Relaxed structures from a DFT study of gaseous NH2OH; name: hydroxylamine

They can include metastable forms and fragments. An ion may have rearranged or come apart. Learned potentials proposed many of the starting structures.

The neutral form of the molecule with SMILES ON (3 H, 1 N and 1 O atoms, singlet), relaxed in ωB97X-D3(BJ):
5
pbc="F F F"
O 0.711 -0.405 -0.413
N -0.364 0.244 0.269
H 1.47 -0.203 0.141
H -1.043 -0.495 0.431
H -0.774 0.858 -0.429

The cation of the molecule with SMILES ON (3 H, 1 N and 1 O atoms, charge +1, doublet), relaxed in ωB97X-D3(BJ):
5
pbc="F F F"
O 0.718 -0.559 0.022
N -0.425 0.036 0.058
H 1.43 0.063 -0.239
H -1.203 -0.567 0.325
H -0.52 1.027 -0.166

The anion of the molecule with SMILES ON (3 H, 1 N and 1 O atoms, charge -1, doublet), relaxed in ωB97X-D3(BJ):
5
pbc="F F F"
O 1.132 -0.571 -0.408
N -1.161 0.624 0.405
H 1.821 -0.072 -0.857
H -1.576 -0.222 0.817
H -0.216 0.24 0.043

The neutral form of the molecule with SMILES [NH]O (2 H, 1 N and 1 O atoms, doublet), relaxed in ωB97X-D3(BJ):
4
pbc="F F F"
N 0.499 0.31 -0.361
O -0.508 -0.282 0.332
H 1.322 -0.126 0.072
H -1.313 0.098 -0.043

The cation of the molecule with SMILES [NH]O (2 H, 1 N and 1 O atoms, charge +1, singlet), relaxed in ωB97X-D3(BJ):
4
pbc="F F F"
N 0.478 0.261 -0.305
O -0.477 -0.23 0.273
H 1.326 -0.186 0.116
H -1.326 0.155 -0.084

The anion of the molecule with SMILES [NH]O (2 H, 1 N and 1 O atoms, charge -1, singlet), relaxed in ωB97X-D3(BJ):
4
pbc="F F F"
N 0.614 0.107 -0.534
O -0.657 -0.464 0.078
H 1.236 0.031 0.283
H -1.192 0.326 0.173
